Relaxed structures from a DFT study of these cases:
- Br in place of one Nb atom 0.7 Å below the Si-terminated NbSi2(10-12) surface
- Br in place of one Nb atom 3.3 Å below the Si-terminated NbSi2(10-12) surface
- Br in place of one Nb atom 4.1 Å below the Si-terminated NbSi2(10-12) surface

They can include metastable forms, forms that only their symmetry keeps from distorting, and reference structures, such as a clean host or a free molecule. Many lattices were held, and may come from another functional. Learned potentials proposed many of the starting structures, and made any amorphous part.

A slab (1 Br, 23 Nb and 52 Si atoms), relaxed in rev-vdW-DF2 with the first 24 atoms held:
76
Lattice="9.6135 0 0 0 10.6258 0 0 0 23.9" pbc="T T F"
Si 1.15 6.619 5.537
Si 5.957 6.619 5.537
Si 3.553 10.208 5.5
Si 8.36 10.208 5.5
Si 2.403 2.51 5.987
Si 7.21 2.51 5.987
Si 3.657 5.579 6.362
Si 8.464 5.579 6.362
Nb 1.202 9.098 6.381
Nb 6.008 9.098 6.381
Nb 0 1.47 6.812
Nb 4.807 1.47 6.812
Nb 1.202 4.468 7.243
Nb 6.008 4.468 7.243
Si 3.657 7.987 7.262
Si 8.464 7.987 7.262
Si 2.403 0.43 7.637
Si 7.21 0.43 7.637
Si 3.553 3.358 8.124
Si 8.36 3.358 8.124
Si 1.15 6.947 8.087
Si 5.957 6.947 8.087
Si 0 9.874 8.573
Si 4.807 9.874 8.573
Si 1.255 2.302 8.92
Si 6.065 2.303 8.915
Nb 3.595 5.839 8.991
Nb 8.399 5.842 8.974
Nb 2.394 8.83 9.416
Nb 7.204 8.819 9.416
Nb 3.602 1.192 9.835
Nb 8.415 1.198 9.835
Si 1.252 4.715 9.827
Si 6.056 4.725 9.817
Si 9.612 7.81 10.244
Si 4.808 7.809 10.265
Si 8.356 3.692 10.638
Si 1.13 0.085 10.714
Si 5.944 0.069 10.706
Si 3.533 3.701 10.675
Si 2.343 6.637 11.146
Si 7.175 6.657 11.152
Nb 1.223 2.588 11.525
Nb 6.013 2.582 11.517
Si 3.632 9.668 11.577
Si 8.453 9.689 11.554
Nb 4.805 5.596 11.931
Nb 9.584 5.589 11.95
Si 3.656 1.477 12.439
Si 8.486 1.486 12.432
Nb 1.174 8.583 12.499
Nb 5.94 8.573 12.564
Si 7.222 4.518 12.77
Si 2.485 4.526 12.974
Si 5.975 0.501 13.197
Si 1.189 0.486 13.273
Si 8.31 7.459 13.333
Si 3.385 7.36 13.363
Si 0.013 3.433 13.604
Si 4.746 3.462 13.603
Si 1.169 6.352 14.14
Nb 3.579 9.973 14.123
Nb 8.394 9.955 14.1
Si 6.115 6.351 14.161
Nb 7.248 2.332 14.545
Nb 2.479 2.379 14.583
Nb 8.427 5.304 14.943
Si 1.236 9.331 15.22
Si 6.072 9.713 15.24
Si 4.912 1.308 15.306
Si 4.679 7.84 15.348
Si 0.062 1.113 15.365
Si 5.973 4.297 15.526
Si 9.123 7.741 15.633
Si 0.313 3.386 15.941
Br 3.615 4.177 16.516

A slab (1 Br, 23 Nb and 52 Si atoms), relaxed in rev-vdW-DF2 with the first 24 atoms held:
76
Lattice="9.6135 0 0 0 10.6258 0 0 0 23.9" pbc="T T F"
Si 1.15 6.619 5.537
Si 5.957 6.619 5.537
Si 3.553 10.208 5.5
Si 8.36 10.208 5.5
Si 2.403 2.51 5.987
Si 7.21 2.51 5.987
Si 3.657 5.579 6.362
Si 8.464 5.579 6.362
Nb 1.202 9.098 6.381
Nb 6.008 9.098 6.381
Nb 0 1.47 6.812
Nb 4.807 1.47 6.812
Nb 1.202 4.468 7.243
Nb 6.008 4.468 7.243
Si 3.657 7.987 7.262
Si 8.464 7.987 7.262
Si 2.403 0.43 7.637
Si 7.21 0.43 7.637
Si 3.553 3.358 8.124
Si 8.36 3.358 8.124
Si 1.15 6.947 8.087
Si 5.957 6.947 8.087
Si 0 9.874 8.573
Si 4.807 9.874 8.573
Si 1.253 2.303 8.918
Si 6.056 2.305 8.929
Nb 3.593 5.836 8.973
Nb 8.399 5.833 8.979
Nb 2.395 8.82 9.414
Nb 7.199 8.827 9.412
Nb 8.41 1.2 9.832
Si 1.246 4.721 9.819
Si 6.047 4.723 9.824
Nb 3.6 1.197 9.851
Si 4.797 7.793 10.226
Si 9.606 7.801 10.223
Si 1.136 0.087 10.718
Si 5.93 0.089 10.696
Si 3.542 3.683 10.708
Si 8.35 3.689 10.677
Si 7.18 6.622 11.149
Si 2.386 6.611 11.162
Nb 1.189 2.585 11.494
Nb 5.979 2.585 11.556
Si 3.662 9.699 11.575
Si 8.478 9.692 11.571
Nb 9.61 5.602 11.949
Nb 4.818 5.584 11.981
Si 8.466 1.484 12.408
Nb 1.191 8.579 12.408
Nb 5.997 8.569 12.419
Si 3.519 1.518 12.548
Si 2.377 4.544 12.822
Si 7.218 4.535 12.798
Si 5.973 0.433 13.203
Si 1.352 0.481 13.299
Si 3.546 7.46 13.281
Si 8.336 7.461 13.261
Si 0.106 3.318 13.78
Si 4.784 3.335 13.761
Si 1.233 6.497 14.178
Nb 3.637 9.918 14.171
Nb 8.328 9.932 14.151
Si 6.009 6.436 14.282
Nb 7.278 2.319 14.491
Nb 8.506 5.295 14.912
Nb 3.608 5.294 14.976
Si 1.192 9.085 15.022
Si 6.037 8.943 15.066
Si 0.083 1.245 15.17
Si 5.461 0.768 15.507
Si 6.155 4.359 15.597
Si 1.202 4.627 15.742
Si 3.997 7.711 15.681
Si 8.756 7.751 15.659
Br 4.603 4.337 17.379

A slab (1 Br, 23 Nb and 52 Si atoms), relaxed in rev-vdW-DF2 with the first 24 atoms held:
76
Lattice="9.6135 0 0 0 10.6258 0 0 0 23.9" pbc="T T F"
Si 1.15 6.619 5.537
Si 5.957 6.619 5.537
Si 3.553 10.208 5.5
Si 8.36 10.208 5.5
Si 2.403 2.51 5.987
Si 7.21 2.51 5.987
Si 3.657 5.579 6.362
Si 8.464 5.579 6.362
Nb 1.202 9.098 6.381
Nb 6.008 9.098 6.381
Nb 0 1.47 6.812
Nb 4.807 1.47 6.812
Nb 1.202 4.468 7.243
Nb 6.008 4.468 7.243
Si 3.657 7.987 7.262
Si 8.464 7.987 7.262
Si 2.403 0.43 7.637
Si 7.21 0.43 7.637
Si 3.553 3.358 8.124
Si 8.36 3.358 8.124
Si 1.15 6.947 8.087
Si 5.957 6.947 8.087
Si 0 9.874 8.573
Si 4.807 9.874 8.573
Si 1.253 2.303 8.916
Si 6.059 2.306 8.925
Nb 3.594 5.837 8.975
Nb 8.403 5.833 8.975
Nb 2.395 8.817 9.415
Nb 7.2 8.824 9.415
Nb 3.603 1.197 9.846
Nb 8.408 1.203 9.833
Si 1.245 4.725 9.824
Si 6.056 4.724 9.821
Si 0 7.791 10.231
Si 4.796 7.791 10.228
Si 1.138 0.09 10.716
Si 5.927 0.092 10.695
Si 3.539 3.679 10.703
Si 8.35 3.696 10.681
Si 7.195 6.619 11.148
Si 2.385 6.607 11.177
Nb 1.18 2.586 11.487
Nb 5.974 2.588 11.549
Si 3.666 9.704 11.571
Si 8.483 9.683 11.563
Nb 0.018 5.581 11.982
Nb 4.821 5.584 11.959
Si 8.435 1.467 12.416
Nb 1.195 8.6 12.412
Nb 6.011 8.57 12.411
Si 3.509 1.533 12.553
Si 2.405 4.537 12.833
Si 7.204 4.533 12.796
Si 5.975 0.428 13.215
Si 1.331 0.506 13.308
Si 8.335 7.445 13.283
Si 3.549 7.459 13.294
Si 0.05 3.27 13.746
Si 4.8 3.317 13.77
Nb 8.334 9.913 14.136
Si 5.999 6.464 14.237
Si 1.205 6.595 14.221
Nb 3.61 9.925 14.161
Nb 7.241 2.335 14.513
Nb 8.435 5.28 14.933
Nb 3.646 5.286 14.993
Si 6.018 9.017 15.061
Si 1.184 9.091 15.053
Si 0.034 1.216 15.2
Si 5.299 0.869 15.463
Si 1.19 4.584 15.536
Si 6.066 4.441 15.66
Si 4.067 7.699 15.707
Si 8.811 7.732 15.681
Br 2.753 3.747 17.134

A slab (1 Br, 23 Nb and 52 Si atoms), relaxed in rev-vdW-DF2 with the first 24 atoms held:
76
Lattice="9.6135 0 0 0 10.6258 0 0 0 23.9" pbc="T T F"
Si 1.15 6.619 5.537
Si 5.957 6.619 5.537
Si 3.553 10.208 5.5
Si 8.36 10.208 5.5
Si 2.403 2.51 5.987
Si 7.21 2.51 5.987
Si 3.657 5.579 6.362
Si 8.464 5.579 6.362
Nb 1.202 9.098 6.381
Nb 6.008 9.098 6.381
Nb 0 1.47 6.812
Nb 4.807 1.47 6.812
Nb 1.202 4.468 7.243
Nb 6.008 4.468 7.243
Si 3.657 7.987 7.262
Si 8.464 7.987 7.262
Si 2.403 0.43 7.637
Si 7.21 0.43 7.637
Si 3.553 3.358 8.124
Si 8.36 3.358 8.124
Si 1.15 6.947 8.087
Si 5.957 6.947 8.087
Si 0 9.874 8.573
Si 4.807 9.874 8.573
Si 1.255 2.297 8.941
Si 6.055 2.31 8.939
Nb 3.603 5.828 8.975
Nb 8.393 5.824 8.966
Nb 2.408 8.818 9.38
Nb 7.201 8.822 9.414
Nb 3.606 1.211 9.835
Nb 8.407 1.196 9.848
Si 1.24 4.723 9.833
Si 6.036 4.719 9.833
Si 0.048 7.781 10.246
Si 4.787 7.82 10.212
Si 1.143 0.059 10.675
Si 5.928 0.088 10.741
Si 3.534 3.712 10.717
Si 8.35 3.706 10.701
Si 7.195 6.628 11.133
Si 2.347 6.707 11.078
Si 8.447 9.727 11.543
Nb 1.198 2.588 11.57
Nb 6.002 2.586 11.562
Si 3.592 9.683 11.589
Nb 4.782 5.63 11.992
Nb 9.598 5.652 11.987
Si 3.671 1.456 12.44
Nb 5.988 8.572 12.401
Si 8.457 1.481 12.457
Si 2.343 4.578 12.85
Si 7.153 4.554 12.827
Si 1.151 0.412 13.09
Br 0.798 7.967 13.196
Si 3.691 7.505 13.319
Si 6.019 0.379 13.364
Si 7.935 7.244 13.449
Si 9.601 3.432 13.725
Si 4.748 3.351 13.783
Nb 8.462 9.849 14.16
Nb 3.617 9.982 14.224
Nb 2.363 2.279 14.529
Nb 7.189 2.361 14.52
Si 5.861 6.524 14.555
Nb 3.539 5.284 14.986
Nb 8.329 5.248 15.051
Si 5.972 8.996 15.061
Si 4.897 1.368 15.334
Si 1.272 10.367 15.343
Si 1.103 6.564 15.36
Si 9.499 1.652 15.488
Si 5.897 4.348 15.738
Si 3.204 7.755 15.681
Si 1.128 4.201 15.755
Si 8.496 7.716 15.827

A slab (1 Br, 23 Nb and 52 Si atoms), relaxed in rev-vdW-DF2 with the first 24 atoms held:
76
Lattice="9.6135 0 0 0 10.6258 0 0 0 23.9" pbc="T T F"
Si 1.15 6.619 5.537
Si 5.957 6.619 5.537
Si 3.553 10.208 5.5
Si 8.36 10.208 5.5
Si 2.403 2.51 5.987
Si 7.21 2.51 5.987
Si 3.657 5.579 6.362
Si 8.464 5.579 6.362
Nb 1.202 9.098 6.381
Nb 6.008 9.098 6.381
Nb 0 1.47 6.812
Nb 4.807 1.47 6.812
Nb 1.202 4.468 7.243
Nb 6.008 4.468 7.243
Si 3.657 7.987 7.262
Si 8.464 7.987 7.262
Si 2.403 0.43 7.637
Si 7.21 0.43 7.637
Si 3.553 3.358 8.124
Si 8.36 3.358 8.124
Si 1.15 6.947 8.087
Si 5.957 6.947 8.087
Si 0 9.874 8.573
Si 4.807 9.874 8.573
Si 1.248 2.289 8.936
Si 6.057 2.308 8.923
Nb 3.593 5.839 8.98
Nb 8.398 5.842 8.986
Nb 2.4 8.826 9.393
Nb 7.215 8.816 9.433
Nb 3.61 1.201 9.838
Nb 8.406 1.192 9.843
Si 1.262 4.726 9.824
Si 6.046 4.723 9.81
Si 0.067 7.786 10.33
Si 4.796 7.82 10.253
Si 8.352 3.688 10.642
Si 1.145 0.064 10.73
Si 5.939 0.067 10.688
Si 3.531 3.692 10.653
Si 2.296 6.756 11.119
Si 7.166 6.65 11.16
Nb 1.179 2.567 11.547
Nb 5.979 2.593 11.541
Si 3.614 9.684 11.586
Si 8.458 9.718 11.587
Nb 4.759 5.601 11.928
Nb 9.607 5.587 11.954
Si 3.607 1.475 12.445
Si 8.444 1.471 12.435
Nb 5.963 8.566 12.529
Si 2.405 4.509 12.781
Si 7.226 4.505 12.767
Si 5.882 0.477 13.125
Si 8.494 7.605 13.104
Si 1.161 0.402 13.267
Si 3.45 7.482 13.255
Si 9.576 3.356 13.734
Si 4.79 3.357 13.799
Si 5.951 6.168 14.1
Si 1.308 6.332 14.146
Nb 3.528 9.942 14.171
Nb 8.368 9.99 14.169
Nb 7.179 2.292 14.535
Nb 2.352 2.369 14.529
Nb 3.628 5.314 14.944
Nb 8.399 5.399 14.873
Si 7.236 7.81 15.234
Si 9.599 1.453 15.345
Si 6 10.057 15.259
Si 4.683 1.447 15.392
Br 1.144 8.861 15.417
Si 4.646 7.806 15.455
Si 1.133 4.372 15.667
Si 6.03 4.339 15.859
Si 8.294 3.492 16.629

A slab (1 Br, 23 Nb and 52 Si atoms), relaxed in rev-vdW-DF2 with the first 24 atoms held:
76
Lattice="9.6135 0 0 0 10.6258 0 0 0 23.9" pbc="T T F"
Si 1.15 6.619 5.537
Si 5.957 6.619 5.537
Si 3.553 10.208 5.5
Si 8.36 10.208 5.5
Si 2.403 2.51 5.987
Si 7.21 2.51 5.987
Si 3.657 5.579 6.362
Si 8.464 5.579 6.362
Nb 1.202 9.098 6.381
Nb 6.008 9.098 6.381
Nb 0 1.47 6.812
Nb 4.807 1.47 6.812
Nb 1.202 4.468 7.243
Nb 6.008 4.468 7.243
Si 3.657 7.987 7.262
Si 8.464 7.987 7.262
Si 2.403 0.43 7.637
Si 7.21 0.43 7.637
Si 3.553 3.358 8.124
Si 8.36 3.358 8.124
Si 1.15 6.947 8.087
Si 5.957 6.947 8.087
Si 0 9.874 8.573
Si 4.807 9.874 8.573
Si 6.054 2.309 8.928
Si 1.203 2.255 8.957
Nb 3.602 5.845 8.969
Nb 8.414 5.835 8.975
Nb 2.411 8.822 9.414
Nb 7.212 8.814 9.431
Nb 8.393 1.186 9.833
Si 6.079 4.717 9.835
Nb 3.607 1.197 9.883
Si 1.287 4.677 9.867
Si 0.013 7.784 10.236
Si 4.813 7.806 10.225
Si 3.607 3.772 10.626
Si 5.966 0.075 10.741
Si 8.404 3.691 10.7
Si 1.017 10.561 10.651
Si 7.206 6.621 11.156
Si 2.395 6.654 11.152
Nb 6.008 2.603 11.548
Si 3.651 9.64 11.603
Si 8.456 9.676 11.616
Br 1.715 1.938 11.927
Nb 0.025 5.642 11.986
Nb 4.825 5.63 11.988
Si 8.307 1.451 12.401
Nb 6.001 8.542 12.428
Nb 1.185 8.583 12.464
Si 4.095 1.275 12.622
Si 2.385 4.629 12.806
Si 7.224 4.579 12.794
Si 8.355 7.449 13.321
Si 3.541 7.45 13.314
Si 6.119 0.282 13.579
Si 0.054 3.527 13.718
Si 4.843 3.406 13.793
Si 1.282 0.067 14.02
Nb 3.682 9.893 14.234
Nb 8.451 9.909 14.187
Si 1.203 6.423 14.306
Si 6.008 6.45 14.317
Nb 2.438 2.374 14.422
Nb 7.252 2.406 14.497
Nb 3.619 5.296 14.989
Nb 8.412 5.311 14.991
Si 6.074 8.817 15.094
Si 0.017 1.595 15.274
Si 1.271 8.683 15.26
Si 4.872 1.457 15.376
Si 1.194 4.377 15.746
Si 6 4.388 15.74
Si 3.855 7.703 15.741
Si 8.608 7.724 15.757

A slab (1 Br, 23 Nb and 52 Si atoms), relaxed in rev-vdW-DF2 with the first 24 atoms held:
76
Lattice="9.6135 0 0 0 10.6258 0 0 0 23.9" pbc="T T F"
Si 1.15 6.619 5.537
Si 5.957 6.619 5.537
Si 3.553 10.208 5.5
Si 8.36 10.208 5.5
Si 2.403 2.51 5.987
Si 7.21 2.51 5.987
Si 3.657 5.579 6.362
Si 8.464 5.579 6.362
Nb 1.202 9.098 6.381
Nb 6.008 9.098 6.381
Nb 0 1.47 6.812
Nb 4.807 1.47 6.812
Nb 1.202 4.468 7.243
Nb 6.008 4.468 7.243
Si 3.657 7.987 7.262
Si 8.464 7.987 7.262
Si 2.403 0.43 7.637
Si 7.21 0.43 7.637
Si 3.553 3.358 8.124
Si 8.36 3.358 8.124
Si 1.15 6.947 8.087
Si 5.957 6.947 8.087
Si 0 9.874 8.573
Si 4.807 9.874 8.573
Si 6.048 2.298 8.939
Nb 3.598 5.826 8.972
Nb 8.396 5.836 8.965
Si 1.202 2.255 9.08
Nb 2.387 8.831 9.41
Nb 7.195 8.816 9.411
Nb 3.618 1.178 9.843
Nb 8.38 1.186 9.837
Si 1.27 4.689 9.818
Si 6.032 4.702 9.821
Si 0 7.794 10.206
Si 4.794 7.803 10.212
Si 8.254 3.724 10.604
Si 5.941 0.08 10.741
Si 1.178 0.203 10.705
Si 3.501 3.683 10.664
Si 7.189 6.61 11.145
Si 2.383 6.654 11.104
Si 8.474 9.665 11.541
Nb 5.984 2.591 11.577
Si 3.64 9.685 11.571
Nb 0.006 5.601 11.969
Nb 4.834 5.591 11.971
Si 8.236 1.356 12.444
Nb 5.986 8.541 12.414
Nb 1.179 8.579 12.403
Si 3.684 1.42 12.488
Br 0.806 2.99 12.517
Si 2.501 4.813 12.831
Si 7.244 4.509 12.866
Si 8.333 7.435 13.268
Si 3.536 7.451 13.275
Si 5.942 0.354 13.388
Si 1.243 0.255 13.529
Si 4.769 3.335 13.807
Nb 8.375 9.889 14.12
Nb 3.603 9.88 14.184
Si 1.117 6.427 14.262
Si 6.005 6.463 14.295
Nb 2.376 2.288 14.611
Nb 7.17 2.318 14.582
Nb 3.623 5.314 15.005
Nb 8.381 5.35 15.036
Si 9.538 3.165 15.086
Si 1.264 8.817 15.061
Si 6.042 8.897 15.053
Si 4.817 1.364 15.353
Si 0.125 0.935 15.588
Si 5.963 4.401 15.707
Si 3.946 7.731 15.684
Si 8.685 7.786 15.693
Si 1.34 4.715 16.012
